Relaxed structures from a DFT study of interstitial O in amorphous In-Ga-Zn oxide (In:Ga:Zn = 2:1:1)

They can include metastable forms and reference structures, such as a clean host or a free molecule. Learned potentials proposed many of the starting structures, and made any amorphous part.

A periodic cell (Ga18In36O100Zn18, charge -2), relaxed in r2SCAN:
172
Lattice="12.999 0 0 0 12.999 0 0 0 12.999" pbc="T T T"
Zn 0.794 1.127 0.141
O 7.316 7.216 0.145
O 9.39 9.489 0.227
In 6.575 0.541 0.26
O 1.345 2.953 0.29
O 7.904 11.942 0.327
O 0.774 10.339 0.42
In 10.112 4.705 0.505
O 8.014 4.891 0.533
In 3.426 2.566 0.697
O 10.911 12.381 0.651
In 0.544 4.765 0.832
In 2.406 11.704 0.863
In 10.527 1.372 0.996
In 6.474 3.611 1.101
O 4.561 4.381 1.065
In 0.212 8.238 1.054
O 5.332 1.685 1.45
O 11.643 3.342 1.461
Zn 5.652 10.681 1.522
O 12.522 6.351 1.669
Ga 7.908 6.609 1.749
Zn 3.861 8.048 1.72
O 0.719 12.854 1.701
O 8.478 1.051 1.779
In 12.258 11.286 1.801
O 9.751 6.331 1.92
O 2.007 7.853 2.034
O 11.751 9.296 1.987
O 3.995 11.753 2.117
Ga 8.382 12.161 2.135
In 9.71 9.163 2.315
O 7.809 8.45 2.571
O 1.732 4.832 2.7
O 2.941 1.973 2.792
O 4.995 9.178 2.802
O 6.691 11.822 2.759
O 6.469 6.336 2.947
O 9.778 11.244 2.866
O 7.488 3.767 2.966
Zn 4.774 0.642 3.07
O 10.961 1.269 3.092
Zn 1.385 0.773 3.233
Ga 11.79 2.919 3.264
In 11.32 6.366 3.412
Ga 1.771 6.592 3.373
Ga 6.342 8.157 3.643
In 8.197 1.963 3.655
Ga 2.119 3.378 3.729
Zn 3.849 10.688 3.764
O 0.435 2.45 4.035
O 11.049 4.358 4.041
O 12.467 11.217 3.98
O 10.377 8.232 4.143
Ga 6.98 5.045 4.19
O 6.245 1.353 4.295
O 0.21 6.825 4.271
O 3.265 6.86 4.39
In 10.728 12.563 4.393
O 8.663 0.092 4.656
O 2.529 9.766 4.749
O 4.615 12.256 4.697
O 1.965 12.86 4.751
Zn 11.505 9.627 4.922
In 6.705 12.146 4.96
O 2.826 3.74 5.336
O 5.616 4.474 5.267
O 9.138 2.734 5.362
Zn 3.874 5.355 5.426
O 8.141 5.879 5.375
O 5.821 7.903 5.373
O 7.362 10.177 5.388
In 1.09 11.092 5.428
Zn 5.579 2.578 5.632
Zn 9.444 7.307 5.679
Ga 3.42 0.007 5.909
O 11.097 6.256 5.911
In 3.641 8.343 5.905
O 10.525 11.083 5.936
O 11.646 0.524 6.029
Zn 12.932 1.947 5.958
Ga 12.769 7.031 6.04
In 10.291 4.327 6.051
O 12.794 8.869 6.161
In 8.497 1.159 6.547
Zn 8.997 10.165 6.514
Zn 6.623 6.514 6.593
O 4.272 1.466 6.695
Ga 6.453 9.478 6.859
O 4.716 9.934 6.866
Zn 2.733 2.775 7.018
O 6.958 12.775 7.004
O 1.354 1.507 7.093
O 11.932 3.335 7.13
O 3.901 6.431 7.106
O 6.922 2.43 7.195
O 0.829 6.12 7.182
O 9.396 8.399 7.191
O 2.709 11.872 7.151
O 0.094 11.399 7.275
Ga 11.338 12.157 7.367
O 9.164 4.49 7.814
O 2.386 8.848 7.774
Zn 0.515 9.515 7.833
O 9.817 0.464 7.943
O 6.605 7.971 7.964
O 6.408 5.303 8.069
Ga 7.462 3.854 8.164
O 7.705 10.358 8.16
Zn 11.255 1.903 8.3
In 5.711 0.929 8.371
In 1.296 12.917 8.422
O 2.589 4.097 8.459
In 0.029 4.715 8.495
In 2.369 6.892 8.517
In 3.609 10.501 8.539
In 4.545 4.816 8.653
O 10.471 11.003 8.671
O 12.242 0.297 9.027
In 8.448 8.502 9.026
In 8.624 12.049 9.069
O 5.11 2.815 9.256
O 4.787 12.172 9.304
O 11.267 5.496 9.351
Ga 9.686 4.527 9.618
Zn 5.56 7.626 9.613
O 12.93 9.186 9.59
O 7.315 0.499 9.837
O 2.461 1.047 9.79
Ga 11.275 9.861 9.832
O 1.962 11.362 9.821
O 10.442 2.77 9.868
O 7.931 3.63 9.95
O 0.966 6.189 9.863
O 0.354 3.272 9.976
O 4.037 6.416 9.951
O 4.871 9.494 10.14
In 2.371 3.006 10.274
O 10.191 8.459 10.294
O 7.317 7.623 10.601
Ga 11.647 12.895 10.721
O 8.103 10.598 10.822
In 6.103 11.282 10.759
In 8.648 1.881 10.905
O 9.79 12.996 10.921
Zn 5.809 3.207 10.997
In 11.303 6.763 10.974
In 3.385 12.686 11.004
O 2.379 8.484 11.104
O 9.38 5.628 11.24
In 1.005 10.08 11.237
O 11.778 11.083 11.222
In 11.878 3.091 11.389
Ga 1.408 6.966 11.427
O 6.013 5.105 11.487
O 3.793 3.41 11.685
Ga 7.592 5.971 11.775
Ga 4.059 9.146 11.84
O 12.315 1.112 11.945
O 5.273 12.764 11.918
O 12.82 7.821 12.021
O 3.142 10.782 12.142
O 7.008 2.339 12.304
O 11.869 4.995 12.284
In 4.141 5.588 12.332
In 7.589 9.02 12.292
In 9.671 11.327 12.3
O 9.941 2.702 12.508
O 2.025 5.767 12.632
O 5.767 10.008 12.68
O 2.651 0.57 12.827
O 4.316 7.644 12.923

A periodic cell (Ga18In36O100Zn18, charge -2), relaxed in HSE06:
172
Lattice="12.999 0 0 0 12.999 0 0 0 12.999" pbc="T T T"
Zn 0.803 1.142 0.143
O 7.386 7.225 0.135
In 6.553 0.558 0.184
O 1.314 2.987 0.233
O 9.348 9.545 0.255
O 7.9 12.012 0.348
O 0.782 10.356 0.394
In 10.081 4.653 0.507
O 7.986 4.87 0.521
In 3.405 2.577 0.695
O 10.909 12.401 0.683
In 0.544 4.796 0.81
In 2.419 11.723 0.843
In 10.504 1.377 1.04
O 4.578 4.356 1.033
In 0.181 8.257 1.032
In 6.475 3.581 1.129
O 5.334 1.648 1.437
O 11.598 3.316 1.484
Zn 5.649 10.649 1.513
O 12.52 6.373 1.659
Ga 7.924 6.595 1.746
Zn 3.826 8.035 1.709
O 0.751 12.851 1.699
O 8.487 1.089 1.83
In 12.289 11.307 1.785
O 9.744 6.241 1.929
O 11.723 9.342 1.928
O 1.967 7.891 2.03
O 3.991 11.706 2.109
Ga 8.348 12.217 2.155
In 9.695 9.216 2.335
O 7.836 8.408 2.606
O 2.846 2.074 2.715
O 1.692 4.879 2.686
O 4.998 9.153 2.777
O 6.645 11.875 2.765
O 6.458 6.315 2.911
O 9.712 11.268 2.893
Zn 5.024 0.437 3
O 7.478 3.749 2.981
O 10.964 1.253 3.124
Zn 1.428 0.805 3.225
Ga 11.774 2.911 3.283
In 11.313 6.348 3.389
Ga 1.732 6.629 3.368
Ga 6.326 8.114 3.619
In 8.218 1.973 3.702
Ga 2.067 3.424 3.712
Zn 3.861 10.656 3.772
O 12.47 11.213 3.969
O 0.413 2.459 4.053
O 11.062 4.36 4.063
O 10.399 8.223 4.113
Ga 6.957 5.044 4.178
O 6.288 1.326 4.319
O 0.175 6.825 4.275
O 3.23 6.88 4.38
In 10.727 12.549 4.408
O 8.677 0.095 4.702
O 4.668 12.198 4.72
O 2.014 12.863 4.73
O 2.527 9.781 4.78
Zn 11.528 9.61 4.932
In 6.745 12.14 5.025
O 5.588 4.46 5.23
O 2.787 3.756 5.317
O 5.8 7.913 5.347
O 9.168 2.727 5.39
Zn 3.851 5.358 5.396
O 8.093 5.909 5.35
O 7.382 10.189 5.437
In 1.099 11.133 5.413
Zn 5.584 2.569 5.623
Zn 9.438 7.297 5.653
O 11.074 6.241 5.933
In 3.642 8.342 5.907
O 10.545 11.068 5.942
Ga 3.465 12.988 5.893
O 11.654 0.503 6.037
Zn 12.924 1.945 5.967
Ga 12.744 7.006 6.047
In 10.32 4.313 6.073
O 12.771 8.832 6.194
In 8.516 1.164 6.578
Zn 6.597 6.523 6.58
Zn 9.022 10.165 6.556
O 4.284 1.457 6.684
Ga 6.464 9.485 6.886
O 4.723 9.909 6.89
Zn 2.729 2.769 6.988
O 6.983 12.782 7.043
O 1.342 1.513 7.109
O 3.897 6.434 7.077
O 2.725 11.887 7.147
O 6.94 2.432 7.186
O 11.931 3.331 7.158
O 0.809 6.091 7.179
O 9.374 8.377 7.18
O 0.117 11.394 7.257
Ga 11.355 12.146 7.374
O 9.168 4.488 7.815
O 2.392 8.838 7.787
Zn 0.523 9.509 7.833
O 9.827 0.456 7.957
O 6.394 5.286 8.04
O 6.612 7.966 7.959
Ga 7.464 3.855 8.162
O 7.718 10.348 8.201
Zn 11.269 1.888 8.326
In 5.734 0.938 8.38
In 1.311 12.922 8.413
O 2.629 4.074 8.456
In 0.004 4.731 8.517
In 2.375 6.867 8.475
In 3.606 10.508 8.527
In 4.555 4.81 8.663
O 10.474 11 8.678
O 12.256 0.27 9.03
In 8.458 8.473 9.011
In 8.634 12.052 9.095
O 5.149 2.817 9.251
O 4.8 12.17 9.29
O 11.26 5.513 9.373
Ga 9.69 4.524 9.616
Zn 5.56 7.631 9.606
O 12.935 9.241 9.608
O 7.344 0.527 9.829
O 2.454 1.05 9.796
O 0.992 6.199 9.837
O 1.982 11.373 9.816
O 10.459 2.78 9.886
O 7.947 3.631 9.942
O 4.032 6.425 9.913
Ga 11.267 9.868 9.86
O 0.357 3.307 9.992
O 4.853 9.492 10.141
In 2.362 3.007 10.263
O 10.188 8.456 10.292
O 7.324 7.64 10.594
In 6.081 11.244 10.74
Ga 11.645 12.889 10.723
O 9.794 0.007 10.932
In 8.661 1.891 10.9
O 8.088 10.644 10.854
Zn 5.808 3.231 11.001
In 11.256 6.75 11.008
In 3.389 12.692 10.987
O 9.364 5.625 11.234
O 2.359 8.499 11.153
In 1.026 10.106 11.229
O 11.745 11.088 11.246
In 11.892 3.075 11.408
Ga 1.396 6.971 11.407
O 5.995 5.141 11.452
O 3.778 3.415 11.671
Ga 7.585 5.968 11.778
Ga 4.053 9.142 11.843
O 12.342 1.102 11.921
O 5.271 12.738 11.88
O 12.794 7.776 12.019
O 3.158 10.795 12.139
O 7.011 2.355 12.299
O 11.834 4.967 12.303
In 4.136 5.58 12.331
In 7.605 9.022 12.27
In 9.657 11.367 12.332
O 9.94 2.669 12.516
O 2.027 5.783 12.615
O 5.783 9.991 12.67
O 2.661 0.579 12.814
O 4.318 7.635 12.918

A periodic cell (Ga18In36O99Zn18), relaxed in r2SCAN:
171
Lattice="12.999 0 0 0 12.999 0 0 0 12.999" pbc="T T T"
O 4.284 7.599 0.034
O 5.54 9.987 0.037
Zn 0.811 1.142 0.079
O 1.365 2.978 0.112
In 6.543 0.383 0.205
O 9.587 9.497 0.274
In 10.052 4.779 0.375
O 7.936 4.971 0.437
O 0.69 10.343 0.436
O 7.888 11.723 0.351
In 3.44 2.518 0.661
O 10.864 12.368 0.679
In 0.505 4.741 0.813
In 10.553 1.392 0.949
In 2.36 11.745 0.897
In 6.506 3.52 0.987
In 0.185 8.259 1.048
O 4.591 4.308 1.073
O 5.33 1.59 1.378
O 11.641 3.419 1.463
Ga 7.85 6.637 1.49
O 12.511 6.365 1.636
O 0.67 12.901 1.646
O 8.468 0.959 1.659
O 9.699 6.459 1.814
Zn 3.832 8.051 1.838
Zn 5.487 10.728 1.798
In 12.235 11.273 1.782
O 1.956 7.868 2.07
Ga 8.395 12.102 2.131
O 7.685 8.671 2.302
In 9.738 9.1 2.321
O 11.841 9.244 2.291
O 3.872 11.832 2.255
O 2.912 1.977 2.748
O 1.675 4.833 2.709
O 7.555 3.716 2.81
O 6.678 11.91 2.781
O 6.594 6.412 2.872
O 9.771 11.194 2.915
O 4.915 9.162 3.006
Zn 4.733 0.697 3.076
O 10.874 1.359 3.069
Zn 1.334 0.775 3.213
Ga 11.753 2.995 3.274
In 11.255 6.403 3.308
Ga 1.675 6.597 3.385
In 8.258 1.92 3.533
Ga 6.399 8.197 3.597
Ga 2.098 3.369 3.712
Zn 3.737 10.836 3.933
O 12.536 11.296 3.936
O 0.408 2.45 4.02
Ga 7.106 5.013 3.999
O 11.127 4.477 4.102
O 10.233 8.223 4.231
O 6.266 1.422 4.251
O 0.092 6.833 4.283
In 10.766 12.585 4.34
O 3.221 6.848 4.371
O 8.7 0.116 4.631
Zn 11.7 9.565 4.624
O 2.031 12.779 4.63
O 4.621 12.334 4.838
O 2.532 9.747 4.868
In 6.7 12.296 4.953
O 9.222 2.776 5.191
O 5.702 4.588 5.155
O 2.901 3.66 5.303
O 8.281 5.732 5.254
O 7.296 10.295 5.299
Zn 3.847 5.32 5.353
O 6.069 7.845 5.404
In 1.09 11.128 5.467
Zn 5.597 2.657 5.58
Zn 9.343 7.303 5.798
O 10.605 11.021 5.848
In 3.629 8.273 5.921
Zn 9.065 10.073 5.95
Ga 3.304 0.14 5.958
O 11.738 0.471 5.964
Zn 12.981 1.937 5.964
In 10.216 4.394 6.049
Ga 12.674 7.026 6.064
O 12.726 8.868 6.136
O 10.968 6.359 6.234
Zn 6.581 6.184 6.318
In 8.599 1.31 6.463
O 4.325 1.527 6.709
Ga 6.648 9.35 6.755
O 1.55 1.339 6.899
O 7.171 12.785 7.027
O 6.954 2.457 7.085
Zn 2.751 2.808 7.071
O 11.957 3.307 7.082
O 0.805 6.084 7.128
O 3.851 6.362 7.067
O 8.398 8.477 7.072
O 2.727 11.806 7.102
O 4.903 9.391 7.21
O 0.091 11.399 7.308
Ga 11.341 12.138 7.298
O 9.897 0.497 7.834
O 9.07 4.325 7.803
O 2.359 8.828 7.757
Zn 0.51 9.498 7.784
O 6.407 5.411 8.01
In 5.745 0.957 8.292
Zn 11.288 1.929 8.305
Ga 7.294 3.819 8.264
In 1.335 12.897 8.442
O 2.594 4.062 8.528
In 12.985 4.706 8.458
In 2.281 6.872 8.479
O 7.26 10.366 8.478
In 3.619 10.453 8.508
In 4.526 4.892 8.646
O 10.351 10.955 8.57
In 8.545 12.121 8.715
O 12.272 0.311 9.016
O 5.408 2.984 9.12
O 4.774 12.182 9.148
O 11.223 5.454 9.287
In 8.416 8.799 9.333
Ga 9.643 4.513 9.575
O 12.966 9.254 9.568
O 7.326 0.469 9.753
O 2.512 1.071 9.781
Ga 11.313 9.934 9.761
O 2.028 11.352 9.806
O 10.409 2.743 9.854
O 0.299 3.236 9.918
O 0.833 6.261 9.854
O 3.866 6.416 9.942
O 7.915 3.672 10.023
Zn 5.348 7.608 9.951
O 7.197 7.35 10.1
O 10.295 8.452 10.117
O 4.848 9.49 10.292
In 2.276 3.01 10.389
In 6.219 11.204 10.399
Ga 11.612 12.952 10.693
In 8.635 1.857 10.886
In 11.372 6.758 10.876
O 9.756 12.987 10.901
Zn 5.822 3.268 10.992
O 8.084 10.327 10.991
In 3.453 12.651 10.975
O 9.393 5.672 11.194
O 2.396 8.493 11.208
In 1.032 10.09 11.242
O 11.763 11.129 11.165
In 11.838 3.114 11.365
O 5.948 5.192 11.441
Ga 1.411 6.974 11.428
Ga 7.568 6.078 11.53
O 3.851 3.373 11.639
O 5.39 12.553 11.756
O 12.25 1.137 11.971
O 12.812 7.844 12.01
Ga 4.044 9.202 12.033
O 11.866 5.015 12.237
O 3.043 10.816 12.189
In 9.726 11.301 12.239
O 6.973 2.232 12.257
In 4.111 5.563 12.424
O 9.906 2.745 12.504
O 1.996 5.717 12.59
O 2.69 0.571 12.792
O 7.437 7.377 12.861
In 7.505 9.41 12.926
